Relaxed point defects in La2Mo2O9 (P1)

Each is one defect in a periodic cell, named by the atoms that it adds and removes. Nearby atoms may have rearranged, and its site needn't be the most stable one. Unless it was free, the lattice is the bulk crystal's, which may come from another functional.

One Mo vacancy (La8Mo7O36, charge -3, atomic moments summing to 0.9 μB), loosely relaxed in r2SCAN:
51
Lattice="-0.2969 -7.0054 -7.063 6.8238 -7.2536 0.1261 -7.2722 -7.1497 0.3874" pbc="T T T"
Mo -4.184 -15.735 -6.563
La -0.319 -14.835 -6.126
O 1.707 -16.503 -5.864
O 1.905 -9.415 -5.928
O -2.463 -8.277 -5.812
O 3.149 -12.434 -5.737
O -4.073 -12.2 -5.579
O 5.731 -12.433 -5.436
O -1.464 -11.662 -5.385
O -2.926 -15.402 -5.333
O 0.931 -6.547 -4.929
O 0.569 -13.492 -4.772
La 0.909 -11.383 -4.724
La -6.291 -11.014 -4.602
Mo 4.296 -12.195 -4.379
O -0.598 -16.313 -4.335
Mo -2.85 -11.833 -4.327
O -0.136 -9.056 -4.094
O 3.455 -10.701 -3.842
O -3.7 -10.368 -3.678
Mo 0.885 -7.685 -3.586
O -2.861 -6.27 -3.356
O -2.939 -13.228 -3.223
O 5.846 -11.264 -3.208
La 4.98 -8.848 -3.207
O 2.501 -8.103 -3.059
O -1.309 -11.145 -2.857
O 1.434 -4.707 -2.72
La -2.182 -8.79 -2.56
O 1.157 -14.379 -2.261
O 1.242 -11.582 -2.29
O -0.102 -7.114 -2.243
O -0.107 -14.002 -1.962
Mo -0.026 -4.177 -1.562
Mo -0.294 -11.419 -1.284
O -0.162 -2.414 -1.306
La 3.22 -5.543 -1.246
O 4.541 -7.687 -1.086
La -3.91 -5.49 -1.005
O -1.448 -5.008 -0.969
O 3.568 -10.177 -0.89
O -0.485 -9.704 -0.819
O -2.714 -7.562 -0.773
O -3.547 -10.052 -0.705
O -1.697 -12.394 -0.592
O 2.137 -7.447 -0.295
O 1.088 -4.672 -0.205
O -5.096 -7.423 0.051
La 6.579 -7.273 0.078
O 0.713 -12.097 0.165
Mo 3.333 -8.79 0.183

One Mo vacancy (La8Mo7O36, charge -2), loosely relaxed in r2SCAN:
51
Lattice="-0.2969 -7.0054 -7.063 6.8238 -7.2536 0.1261 -7.2722 -7.1497 0.3874" pbc="T T T"
La -0.944 -14.103 -6.738
La -0.412 -7.648 -6.742
Mo 2.712 -15.682 -6.645
O 1.6 -9.202 -6.31
O 4.921 -13.077 -6.044
O 2.817 -11.717 -5.695
O -3.428 -12.341 -5.557
O -2.736 -8.379 -5.634
O 1.539 -16.407 -5.511
O -3.002 -15.488 -5.524
O -0.745 -12.065 -5.18
O 0.763 -6.287 -5.082
Mo 4.381 -12.081 -4.643
La -5.645 -11.258 -4.575
O -0.312 -14.714 -4.442
La 1.116 -10.58 -4.365
O -0.198 -8.48 -4.367
O -1.552 -18.054 -4.164
Mo -2.3 -11.895 -4.189
O -3.495 -10.535 -3.733
Mo 1.011 -7.169 -3.459
O -2.272 -6.08 -3.519
O 3.356 -11.018 -3.306
O 2.267 -8.437 -3.316
O -2.534 -13.189 -3.065
Mo 0.581 -15.139 -2.996
O -1.077 -10.69 -3.011
La -2.236 -8.562 -2.996
O 2.258 -14.559 -2.918
O -6.305 -9.628 -2.92
O 1.938 -5.673 -2.9
La 4.644 -9.196 -2.633
O 1.022 -11.906 -2.339
O -0.138 -7.172 -2.115
O -0.46 -14.62 -1.679
O -0.7 -3.961 -1.521
La -3.792 -5.371 -1.311
Mo -0.142 -11.167 -1.105
O -3.625 -9.954 -0.877
O 4.22 -7.688 -0.942
O -2.622 -7.481 -0.88
La 3.445 -5.487 -0.909
O -0.798 -2.65 -0.88
O 3.095 -10.036 -0.762
O -1.467 -4.924 -0.767
O -1.585 -12.042 -0.747
O -0.303 -9.444 -0.734
O -5.05 -7.212 -0.186
O 1.918 -7.179 0.121
O 0.944 -11.742 0.23
Mo -3.933 -8.622 0.271

One Mo vacancy (La8Mo7O36), loosely relaxed in r2SCAN:
51
Lattice="-0.2969 -7.0054 -7.063 6.8238 -7.2536 0.1261 -7.2722 -7.1497 0.3874" pbc="T T T"
Mo 2.97 -15.822 -6.813
La 6.22 -14.265 -6.812
Mo -4.254 -15.679 -6.557
La -0.891 -14.327 -6.647
O 1.936 -16.91 -5.905
O 1.813 -9.332 -5.91
O -2.519 -8.254 -5.737
O -3.719 -12.362 -5.603
O 2.924 -12.448 -5.542
O 5.606 -12.083 -5.53
O -2.95 -15.443 -5.343
O -1.104 -12.505 -5.047
O 0.794 -6.318 -4.827
La 0.852 -11.12 -4.685
O -0.598 -15.823 -4.458
La -6.231 -10.938 -4.503
Mo 4.238 -12.039 -4.375
Mo -2.704 -12.035 -4.183
O -0.204 -8.861 -4.157
O 0.742 -15.591 -4.083
O 3.331 -10.591 -3.802
O -3.716 -10.591 -3.683
Mo 0.753 -7.509 -3.507
O -2.604 -6.08 -3.319
O 5.853 -10.984 -3.129
O -3.071 -13.292 -3.024
O -1.303 -10.988 -2.986
La 4.707 -8.78 -2.995
O 2.341 -8.003 -2.989
La -2.479 -8.744 -2.742
O -4.666 -7.458 -2.65
O 1.367 -4.62 -2.564
O 0.911 -15.247 -2.51
O 1.109 -11.769 -2.369
O -0.187 -7.048 -2.1
Mo -0.077 -4.056 -1.467
Mo -0.296 -11.308 -1.248
O 3.592 -10.004 -1.073
La 3.131 -5.509 -1.067
O -0.206 -2.326 -1.081
O 4.497 -7.551 -0.968
La -3.906 -5.438 -1.027
O -1.471 -4.972 -0.863
O -1.605 -12.452 -0.815
O -0.529 -9.607 -0.798
O -3.643 -10.002 -0.683
O -2.648 -7.531 -0.717
O 0.973 -4.697 -0.055
O 1.996 -7.51 -0.042
O -5.136 -7.331 0.058
O 0.718 -11.946 0.159

One Mo vacancy (La8Mo7O36, charge +2), loosely relaxed in r2SCAN:
51
Lattice="-0.2969 -7.0054 -7.063 6.8238 -7.2536 0.1261 -7.2722 -7.1497 0.3874" pbc="T T T"
Mo 3.013 -15.55 -6.789
Mo -4.071 -15.705 -6.635
O 2.058 -9.274 -5.868
O -3.7 -12.507 -5.667
O 3.105 -12.329 -5.672
O -2.658 -15.476 -5.467
O 5.785 -12.517 -5.403
O -3 -8.206 -5.364
O 0.393 -16.095 -5.286
O -1.054 -12.553 -5.118
O 1.171 -6.547 -4.914
La 0.996 -11.173 -4.731
La -6.074 -11.226 -4.648
Mo 4.36 -12.149 -4.363
Mo -2.656 -12.158 -4.274
O -0.161 -8.992 -4.244
O 0.065 -16.117 -3.964
O -3.652 -10.667 -3.853
O 3.503 -10.65 -3.761
Mo 0.926 -7.708 -3.605
O 5.915 -11.071 -3.32
La 4.881 -8.744 -3.282
O -2.818 -6.174 -3.331
O -3.065 -13.379 -3.071
O -1.303 -11.128 -3.009
O 1.248 -15.415 -2.866
La -2.374 -8.842 -2.885
O 2.435 -8.287 -2.935
O 1.003 -14.114 -2.812
O 1.446 -4.555 -2.657
O 1.239 -11.509 -2.379
O -0.043 -7.062 -2.289
O -0.213 -13.848 -2.089
Mo -0.027 -4.028 -1.605
Mo -0.312 -11.383 -1.354
O -0.227 -2.297 -1.317
La -3.869 -5.392 -1.084
La 3.162 -5.342 -1.148
O -1.448 -4.941 -1.023
O -0.508 -9.703 -0.895
O 4.484 -7.818 -0.91
O -2.581 -7.595 -0.903
O -3.579 -10.032 -0.751
O -1.708 -12.388 -0.68
O 0.993 -4.592 -0.151
O 2.978 -10.203 -0.127
O -4.966 -7.424 -0.149
O 0.729 -12.127 0.085
O 1.944 -7.4 0.055
La -0.558 -7.264 0.197
La -0.449 -14.32 0.383

One Mo vacancy (La8Mo7O36, charge -1, atomic moments summing to 0.9 μB), loosely relaxed in r2SCAN:
51
Lattice="-0.2969 -7.0054 -7.063 6.8238 -7.2536 0.1261 -7.2722 -7.1497 0.3874" pbc="T T T"
Mo 2.978 -15.75 -6.789
Mo -4.202 -15.663 -6.582
La -0.578 -14.837 -6.142
O 1.836 -9.272 -5.917
O 1.716 -16.556 -5.797
O -2.496 -8.237 -5.764
O 3.049 -12.417 -5.606
O -3.895 -12.203 -5.565
O 5.673 -12.454 -5.43
O -3.014 -15.321 -5.273
O -1.199 -12.429 -5.168
O 1.012 -6.511 -4.993
La 0.971 -11.241 -4.68
La -6.309 -10.995 -4.596
O -0.701 -16.278 -4.441
Mo 4.296 -12.192 -4.299
Mo -2.715 -11.973 -4.244
O -0.152 -9.04 -4.16
O 1.056 -13.948 -4.142
O 3.384 -10.698 -3.797
O -3.495 -10.421 -3.698
Mo 0.894 -7.665 -3.661
O -2.863 -6.255 -3.265
O 5.788 -11.234 -3.18
O -3.106 -13.199 -3.062
La 4.856 -8.866 -3.144
O 2.441 -8.158 -3.028
O 0.863 -14.464 -2.908
O -1.171 -11.127 -2.927
La -2.153 -8.733 -2.574
O 1.417 -4.605 -2.643
O -0.315 -14.106 -2.344
O 1.275 -11.69 -2.302
O -0.095 -7.064 -2.345
Mo 0.006 -4.1 -1.502
Mo -0.235 -11.366 -1.276
O -0.175 -2.333 -1.318
La 3.195 -5.512 -1.112
O 4.477 -7.596 -1.022
O 3.57 -10.085 -0.868
La -3.763 -5.381 -0.928
O -1.391 -4.964 -0.892
O -0.427 -9.641 -0.814
O -1.62 -12.378 -0.686
O -2.526 -7.547 -0.655
O -3.52 -10.015 -0.643
O -5.065 -7.409 -0.229
O 2.025 -7.381 -0.099
O 1.076 -4.555 -0.088
La 6.584 -7.267 0.044
O 0.754 -12.05 0.164

One Mo vacancy (La8Mo7O36, charge +1, atomic moments summing to 0.9 μB), loosely relaxed in r2SCAN:
51
Lattice="-0.2969 -7.0054 -7.063 6.8238 -7.2536 0.1261 -7.2722 -7.1497 0.3874" pbc="T T T"
Mo -4.106 -15.703 -6.654
O 1.983 -9.318 -5.952
O -3.669 -12.499 -5.685
O 0.266 -16.221 -5.617
O 3.015 -12.388 -5.64
O -2.779 -15.431 -5.46
O 5.724 -12.298 -5.423
O -2.994 -8.225 -5.403
O -1.06 -12.602 -5.097
O 1.088 -6.399 -4.878
La 0.871 -11.114 -4.778
La -6.176 -10.96 -4.51
Mo 4.27 -12.096 -4.392
O -0.355 -16.056 -4.323
Mo -2.666 -12.147 -4.28
O -0.186 -8.87 -4.256
O -3.669 -10.654 -3.87
O 3.529 -10.577 -3.81
Mo 0.91 -7.602 -3.592
O -2.79 -6.13 -3.328
O -3.056 -13.356 -3.059
O -1.291 -11.08 -3.09
O 5.933 -11.043 -3.114
La -2.244 -15.821 -2.991
O 2.44 -8.208 -3.013
La -2.431 -8.818 -2.885
O -5.174 -8.453 -2.742
O 1.196 -14.461 -2.603
O 1.481 -4.463 -2.551
O 1.194 -11.655 -2.465
O 0.007 -6.968 -2.223
O -0.1 -14.331 -2.09
Mo -0.057 -4.041 -1.494
Mo -0.284 -11.35 -1.384
La -3.85 -5.406 -1.07
La 3.143 -5.334 -1.147
O -0.486 -9.647 -1.029
O -0.17 -2.369 -0.98
O 4.564 -7.799 -0.923
O -2.605 -7.595 -0.896
O -1.472 -4.954 -0.883
O -1.656 -12.402 -0.798
O -3.536 -10.057 -0.742
O 3.039 -10.205 -0.247
O -4.984 -7.36 -0.067
O 0.992 -4.787 -0.085
O 2.002 -7.434 -0.042
O 0.727 -12.048 0.052
Mo 3.366 -8.557 0.207
La -0.514 -7.326 0.248
La -0.428 -14.245 0.452

One Mo vacancy (La8Mo7O36, charge +3, atomic moments summing to 0.8 μB), loosely relaxed in r2SCAN:
51
Lattice="-0.2969 -7.0054 -7.063 6.8238 -7.2536 0.1261 -7.2722 -7.1497 0.3874" pbc="T T T"
La -0.691 -14.65 -6.661
Mo -4.14 -15.83 -6.561
O 2.164 -9.718 -5.896
O 3.043 -12.471 -5.822
O 1.436 -16.226 -5.712
O 4.088 -15.325 -5.649
O -4.065 -12.435 -5.599
O -2.813 -15.471 -5.352
O -1.367 -12.108 -5.415
O 5.913 -12.608 -5.129
La -6.047 -11.076 -4.822
O -0.112 -8.262 -4.81
O 0.66 -13.618 -4.659
Mo 4.234 -12.462 -4.514
La 0.83 -11.098 -4.481
Mo -2.813 -12.076 -4.387
O -0.507 -16.187 -3.93
O -3.724 -10.652 -3.754
O 3.966 -10.939 -3.711
O 1.596 -6.025 -3.638
Mo 0.826 -7.612 -3.451
Mo 0.54 -14.83 -3.368
O -2.901 -6.342 -3.325
O -2.892 -13.352 -3.163
La 4.521 -8.696 -3.187
O 2.03 -8.867 -3.145
O -1.164 -10.996 -2.968
O -4.77 -8.092 -2.815
La -2.46 -8.775 -2.74
O 0.738 -3.782 -2.607
O 1.208 -11.82 -2.315
O -0.349 -7.559 -2.13
O -0.378 -14.15 -2.041
O 0.702 -2.763 -1.792
O -0.556 -2.269 -1.562
Mo -0.343 -11.45 -1.261
La 3.195 -5.471 -1.337
O 4.305 -7.631 -1.098
La -3.953 -5.59 -0.999
O -3.534 -10.033 -0.817
O 0.32 -5.167 -0.802
O -2.61 -7.522 -0.691
O -1.753 -12.358 -0.613
O 3.375 -10.187 -0.627
O -0.448 -9.841 -0.607
O 1.896 -7.351 -0.456
O 0.58 -4.208 -0.061
O 0.701 -12.235 0.146
O -5.132 -7.596 0.13
La 6.444 -7.361 0.062
Mo 3.092 -8.674 0.232

One Mo vacancy (La8Mo7O36, charge +4), loosely relaxed in r2SCAN:
51
Lattice="-0.2969 -7.0054 -7.063 6.8238 -7.2536 0.1261 -7.2722 -7.1497 0.3874" pbc="T T T"
La -0.543 -7.317 -6.985
La -0.539 -14.694 -6.761
Mo -4.487 -15.593 -6.558
O 0.628 -18.881 -6.369
O 1.205 -9.169 -6.317
O 1.431 -16.261 -6.056
O 2.558 -12.527 -5.787
O 3.979 -15.168 -5.634
O -0.758 -12.471 -5.645
O 5.352 -12.65 -5.452
O -3.486 -11.878 -5.533
O -3.559 -15.568 -5.077
O 0.484 -7.024 -4.735
O -0.694 -15.53 -4.463
Mo 3.872 -12.744 -4.55
La 1.167 -10.857 -4.5
La -5.64 -11.093 -4.257
Mo -2.338 -11.883 -4.155
O -1.097 -10.548 -3.837
O 1.05 -13.371 -3.682
O 3.602 -11.19 -3.735
O -2.134 -13.437 -3.431
Mo 0.514 -14.977 -3.279
O -4.943 -8.881 -3.348
O 1.999 -8.831 -3.26
O -0.907 -17.646 -3.16
La 4.557 -8.807 -3.185
O -2.987 -6.548 -3.212
Mo 1.078 -7.301 -3.131
O -3.488 -11.118 -2.993
O 2.069 -5.798 -2.967
O -0.359 -4.305 -2.834
La -2.52 -8.827 -2.511
O -0.411 -7.488 -2.181
O 1.218 -11.424 -1.992
O -0.39 -15.152 -1.77
O 0.308 -3.653 -1.426
O 4.424 -7.57 -1.118
La 3.509 -5.377 -1.131
O -1.259 -12.551 -0.911
La -3.564 -5.376 -0.917
O 3.677 -10.085 -0.809
Mo 0.004 -11.346 -0.723
O -0.831 -9.79 -0.697
O 1.939 -7.393 -0.743
O -3.734 -9.956 -0.574
O 0.586 -4.619 -0.646
O -2.637 -7.528 -0.486
O -5.119 -7.106 -0.14
Mo 3.151 -8.64 0.095
O -0.833 -5.102 0.124

One Mo vacancy (La8Mo7O36, charge -6), loosely relaxed in r2SCAN:
51
Lattice="-0.2969 -7.0054 -7.063 6.8238 -7.2536 0.1261 -7.2722 -7.1497 0.3874" pbc="T T T"
Mo 2.765 -15.721 -6.588
O 2.133 -9.272 -5.954
O 3.223 -12.124 -5.707
O -2.676 -15.249 -5.597
O 1.628 -16.562 -5.478
O 5.75 -12.557 -5.458
O -3.943 -12.371 -5.48
O -2.714 -8.283 -5.492
O 1.05 -6.67 -5.218
O -1.308 -12.01 -5.147
La 1.054 -11.065 -4.872
O 0.788 -13.649 -4.674
La -6.221 -11.354 -4.52
Mo 4.415 -12.099 -4.29
O -0.048 -8.839 -4.231
Mo -2.791 -12.067 -4.134
O -0.486 -16.135 -3.876
O 3.344 -10.755 -3.588
Mo 0.998 -7.392 -3.559
O -3.817 -10.7 -3.504
Mo 0.604 -14.831 -3.384
O 5.813 -11.189 -3.439
O -2.844 -6.223 -3.401
O -2.831 -13.46 -3.074
O 2.417 -8.233 -3.001
O 1.613 -5.606 -3.02
O -1.399 -11.014 -2.86
La -2.223 -8.741 -2.917
O -4.677 -8.155 -2.935
La 4.834 -9.094 -2.53
O 1.097 -11.642 -2.398
O -0.331 -7.17 -2.341
O -0.21 -14.029 -2.052
Mo -0.313 -11.294 -1.243
O -0.374 -1.971 -1.212
La -3.857 -5.385 -1.095
O -2.614 -7.561 -0.992
La 3.078 -5.441 -1.027
O -0.431 -9.598 -0.826
O -3.482 -10.05 -0.74
O 3.296 -10.031 -0.705
O 4.293 -7.543 -0.732
O -1.819 -4.992 -0.729
O -1.67 -12.289 -0.597
O -4.977 -7.392 -0.174
O 1.863 -7.483 -0.109
La -0.544 -6.575 0.016
La 6.648 -7.39 0.057
O 1.151 -4.87 0.077
O 0.779 -11.917 0.173
Mo -3.713 -8.63 0.345

One Mo vacancy (La8Mo7O36, charge -5, atomic moments summing to 0.8 μB), loosely relaxed in r2SCAN:
51
Lattice="-0.2969 -7.0054 -7.063 6.8238 -7.2536 0.1261 -7.2722 -7.1497 0.3874" pbc="T T T"
Mo 2.82 -15.788 -6.591
O 2.152 -9.287 -5.982
O 3.175 -12.112 -5.717
O -2.654 -15.227 -5.589
O 1.657 -16.639 -5.535
O 5.706 -12.588 -5.465
O -3.973 -12.334 -5.53
O -2.702 -8.311 -5.478
O -1.341 -12.002 -5.216
O 1.05 -6.663 -5.21
La 1.004 -11.06 -4.86
O 0.751 -13.636 -4.642
La -6.265 -11.369 -4.532
Mo 4.373 -12.093 -4.304
Mo -2.817 -12.032 -4.183
O -0.058 -8.807 -4.24
O -0.438 -16.13 -3.886
O 3.305 -10.748 -3.592
O 5.78 -11.158 -3.486
O -3.797 -10.658 -3.529
Mo 1.001 -7.377 -3.538
O -2.865 -6.207 -3.394
Mo 0.59 -14.806 -3.335
O -2.859 -13.411 -3.106
O 2.424 -8.217 -2.99
O 1.599 -5.588 -3.018
O -1.367 -10.996 -2.901
La -2.215 -8.69 -2.877
O -4.675 -8.095 -2.904
La 4.833 -9.082 -2.572
O 1.079 -11.68 -2.381
O -0.287 -7.202 -2.27
O -0.278 -14.052 -2.004
Mo -0.379 -11.288 -1.255
O -0.409 -2.028 -1.194
La -3.988 -5.365 -1.089
La 3.04 -5.485 -1.02
O -2.587 -7.378 -0.944
O -1.711 -5.112 -0.855
O -3.432 -9.917 -0.795
O -0.47 -9.594 -0.801
O 3.42 -10.124 -0.688
O 4.289 -7.568 -0.734
O -1.742 -12.244 -0.607
O -4.999 -7.373 -0.178
O 1.885 -7.55 -0.087
O 0.731 -11.945 0.149
La 6.62 -7.461 0.107
O 1.09 -4.964 0.092
La -0.43 -6.774 0.15
Mo -3.713 -8.582 0.363

One Mo vacancy (La8Mo7O36, charge +2), loosely relaxed in HSE06:
51
Lattice="-0.2969 -7.0054 -7.063 6.8238 -7.2536 0.1261 -7.2722 -7.1497 0.3874" pbc="T T T"
Mo 2.898 -15.734 -6.777
La -0.694 -14.467 -6.781
Mo -4.188 -15.708 -6.527
O 1.977 -9.475 -5.919
O 1.65 -16.463 -5.717
O 4.17 -15.263 -5.64
O -4.057 -12.281 -5.609
O 2.941 -12.213 -5.644
O -2.902 -15.361 -5.331
O -1.459 -12.474 -5.237
O 5.755 -12.526 -5.239
La 0.626 -11.238 -4.797
La -6.109 -11.118 -4.807
O 0.793 -13.784 -4.677
O 1.149 -6.43 -4.647
Mo 4.2 -12.383 -4.428
O -0.359 -8.903 -4.388
Mo -2.908 -12.111 -4.264
O -0.508 -16.224 -4.065
O -3.71 -10.619 -3.721
Mo 0.759 -7.769 -3.603
O 4.199 -10.934 -3.502
Mo 0.536 -14.936 -3.396
O -2.951 -6.346 -3.333
O -3.349 -13.316 -3.059
O 2.179 -8.634 -3.101
La 4.571 -8.614 -3.094
O -1.326 -11.196 -2.997
O -4.813 -8.23 -2.826
La -2.439 -8.751 -2.707
O 1.153 -11.731 -2.418
O 1.108 -4.005 -2.421
O -0.463 -14.162 -2.178
O -0.174 -7.214 -2.235
O -0.092 -2.205 -1.766
O 0.799 -3.13 -1.452
Mo -0.347 -11.38 -1.381
La 3.177 -5.435 -1.092
O 4.442 -7.57 -1.047
La -3.927 -5.443 -1.01
O -0.446 -9.707 -0.907
O 3.578 -10.128 -0.713
O -3.478 -9.938 -0.684
O -2.546 -7.401 -0.727
O -1.71 -12.286 -0.611
O 2.033 -7.442 -0.323
O -0.067 -4.15 -0.167
O -5.074 -7.436 -0.016
La 6.534 -7.229 -0.011
O 0.757 -5.21 -0.042
O 0.7 -12.113 0.064

One Mo vacancy (La8Mo7O36, charge +1, atomic moments summing to 0.9 μB), loosely relaxed in HSE06:
51
Lattice="-0.2969 -7.0054 -7.063 6.8238 -7.2536 0.1261 -7.2722 -7.1497 0.3874" pbc="T T T"
Mo 2.919 -15.742 -6.811
La -0.675 -14.463 -6.716
Mo -4.218 -15.714 -6.526
O 1.915 -9.485 -5.963
O 1.71 -16.56 -5.789
O 4.185 -15.279 -5.667
O -4.019 -12.254 -5.596
O 2.945 -12.208 -5.642
O -2.982 -15.392 -5.286
O 5.756 -12.567 -5.259
O -1.456 -12.683 -5.076
La 0.579 -11.273 -4.836
La -6.1 -11.117 -4.745
O 0.892 -13.816 -4.58
O 1.149 -6.45 -4.649
Mo 4.215 -12.388 -4.438
O -0.379 -8.902 -4.368
O -0.492 -16.152 -4.186
Mo -2.907 -12.127 -4.206
O -3.668 -10.584 -3.729
Mo 0.76 -7.784 -3.601
O 4.269 -10.919 -3.55
Mo 0.522 -14.946 -3.315
O -2.926 -6.329 -3.314
O 2.179 -8.664 -3.121
La 4.575 -8.609 -3.067
O -3.46 -13.284 -3.006
O -1.334 -11.196 -3.003
O -4.792 -8.209 -2.789
La -2.426 -8.751 -2.668
O 1.109 -4.01 -2.611
O 1.161 -11.708 -2.391
O -0.5 -14.042 -2.187
O -0.149 -7.232 -2.218
O -7.191 -9.16 -1.637
O 0.862 -3.081 -1.622
Mo -0.354 -11.401 -1.367
O 4.41 -7.533 -1.056
La 3.062 -5.376 -1.077
La -3.915 -5.44 -0.98
O -0.451 -9.724 -0.895
O 3.636 -10.089 -0.813
O -3.473 -9.945 -0.675
O -2.535 -7.403 -0.691
O -1.751 -12.26 -0.605
O 2.021 -7.453 -0.297
La 6.525 -7.24 -0.067
O -5.07 -7.41 -0.006
O 0.723 -5.247 0.037
O -0.224 -4.22 0.01
O 0.68 -12.148 0.066

One Mo vacancy (La8Mo7O36), loosely relaxed in HSE06:
51
Lattice="-0.2969 -7.0054 -7.063 6.8238 -7.2536 0.1261 -7.2722 -7.1497 0.3874" pbc="T T T"
Mo 2.795 -15.664 -6.66
Mo -4.021 -15.627 -6.633
O 2.255 -9.336 -5.867
O 2.818 -12.245 -5.718
O 4.169 -15.21 -5.619
O -3.888 -12.351 -5.593
O 1.639 -16.251 -5.415
O -2.648 -15.251 -5.448
O -1.289 -12.071 -5.296
O 5.619 -12.072 -5.25
O 0.728 -6.52 -5.271
La -6.015 -11.32 -4.77
La 0.663 -10.787 -4.743
O 0.449 -13.921 -4.609
Mo 4.067 -12.165 -4.483
Mo -2.733 -11.975 -4.284
O -0.202 -8.669 -4.301
O -0.398 -16.661 -3.727
O -3.655 -10.563 -3.737
Mo 0.889 -7.224 -3.591
O 3.757 -10.731 -3.535
Mo 0.621 -15.185 -3.434
O -2.846 -6.181 -3.413
La 4.627 -8.525 -3.256
O 2.274 -8.211 -3.219
O -2.904 -13.269 -3.103
O 1.622 -5.547 -3.127
O -1.261 -10.986 -2.982
O -4.62 -8.089 -2.919
La -2.212 -8.663 -2.822
O 1.145 -11.732 -2.453
O -0.285 -7.17 -2.262
O -0.363 -14.664 -2.051
Mo -0.259 -11.311 -1.31
La 3.243 -5.498 -1.246
O 4.386 -7.668 -1.084
La -3.838 -5.36 -1.092
O -1.203 -4.839 -0.912
O -0.415 -9.646 -0.837
O -2.547 -7.361 -0.807
O -0.09 -3.98 -0.821
O -1.562 -12.378 -0.706
O -3.429 -9.925 -0.738
O 3.283 -10.12 -0.526
O 1.98 -7.368 -0.253
O -5.002 -7.469 -0.131
O 0.935 -4.725 -0.149
O -0.358 -2.83 -0.008
O 0.862 -11.933 0.059
La 6.549 -7.527 0.055
La -0.45 -7.042 0.187

One Mo vacancy (La8Mo7O36, charge -1, atomic moments summing to 0.9 μB), loosely relaxed in HSE06:
51
Lattice="-0.2969 -7.0054 -7.063 6.8238 -7.2536 0.1261 -7.2722 -7.1497 0.3874" pbc="T T T"
Mo -3.997 -15.674 -6.642
Mo 2.862 -15.707 -6.594
O 2.241 -9.471 -5.97
O -3.95 -12.427 -5.558
O 2.977 -12.359 -5.606
O 4.227 -15.26 -5.533
O -2.714 -15.312 -5.418
O -1.386 -12.034 -5.393
O 1.668 -16.158 -5.257
O 0.748 -6.594 -5.297
O 5.726 -12.058 -5.209
La 0.737 -11.029 -4.951
La -5.998 -11.336 -4.781
O 0.441 -13.863 -4.646
Mo 4.195 -12.176 -4.385
Mo -2.774 -12.011 -4.282
O -0.098 -8.785 -4.237
O -0.357 -16.66 -3.722
O -3.683 -10.601 -3.718
Mo 0.913 -7.316 -3.643
Mo 0.692 -15.178 -3.525
O 3.816 -10.733 -3.479
O -2.705 -6.207 -3.342
La 4.704 -8.528 -3.206
O 2.374 -8.173 -3.248
O 1.599 -5.547 -3.179
O -2.876 -13.306 -3.116
O -1.27 -11.074 -3.018
O -4.572 -7.987 -2.913
La -2.162 -8.686 -2.79
O 1.159 -11.794 -2.469
O -0.256 -7.166 -2.288
O -0.323 -14.648 -2.124
Mo -0.297 -11.38 -1.395
O -0.995 -3.35 -1.283
La 3 -5.443 -1.159
La -3.919 -5.481 -1.09
O -1.448 -4.609 -1.107
O 4.401 -7.814 -1.003
O -0.374 -9.732 -0.89
O -3.367 -9.931 -0.794
O -2.52 -7.377 -0.798
O -1.642 -12.4 -0.74
O 3.211 -10.265 -0.276
O 2.001 -7.522 -0.27
O -0.454 -2.76 -0.226
O -4.994 -7.516 -0.122
O 0.754 -12.137 0.033
La 6.553 -7.281 -0.036
O 1.139 -5.01 0.008
La -0.322 -6.795 0.077

One Mo vacancy (La8Mo7O36, charge -2), loosely relaxed in HSE06:
51
Lattice="-0.2969 -7.0054 -7.063 6.8238 -7.2536 0.1261 -7.2722 -7.1497 0.3874" pbc="T T T"
La -0.953 -14.09 -6.75
La -0.418 -7.652 -6.732
Mo 2.706 -15.693 -6.639
O 1.613 -9.202 -6.326
O 4.917 -13.072 -6.028
O 2.82 -11.738 -5.684
O -2.741 -8.383 -5.653
O -3.016 -15.466 -5.559
O 1.562 -16.431 -5.524
O -3.404 -12.321 -5.543
O -0.737 -12.074 -5.162
O 0.759 -6.288 -5.062
Mo 4.379 -12.085 -4.639
La -5.622 -11.279 -4.574
O -0.317 -14.751 -4.46
O 5.706 -10.929 -4.538
La 1.117 -10.579 -4.357
O -0.193 -8.473 -4.373
Mo -2.287 -11.882 -4.189
O -3.476 -10.534 -3.739
Mo 1.013 -7.173 -3.457
O -2.287 -6.077 -3.528
O 3.347 -11.025 -3.314
O 2.262 -8.427 -3.33
O -2.525 -13.164 -3.086
Mo 0.57 -15.152 -3.012
O -1.069 -10.683 -3.013
O -6.267 -9.631 -2.955
La -2.231 -8.569 -2.997
O 2.227 -14.546 -2.941
O 1.936 -5.697 -2.895
La 4.616 -9.218 -2.605
O 1.029 -11.864 -2.319
O -0.117 -7.197 -2.115
O -0.45 -14.648 -1.684
O -0.729 -3.95 -1.495
La -3.796 -5.367 -1.309
Mo -0.142 -11.156 -1.094
O -3.625 -9.912 -0.887
O 4.22 -7.691 -0.936
O -2.615 -7.458 -0.9
La 3.46 -5.515 -0.875
O -0.827 -2.653 -0.871
O -1.58 -12.025 -0.753
O 3.087 -10.017 -0.767
O -1.476 -4.896 -0.759
O -0.315 -9.458 -0.719
O -5.034 -7.204 -0.18
O 1.931 -7.201 0.134
O 0.931 -11.733 0.227
Mo -3.943 -8.61 0.264
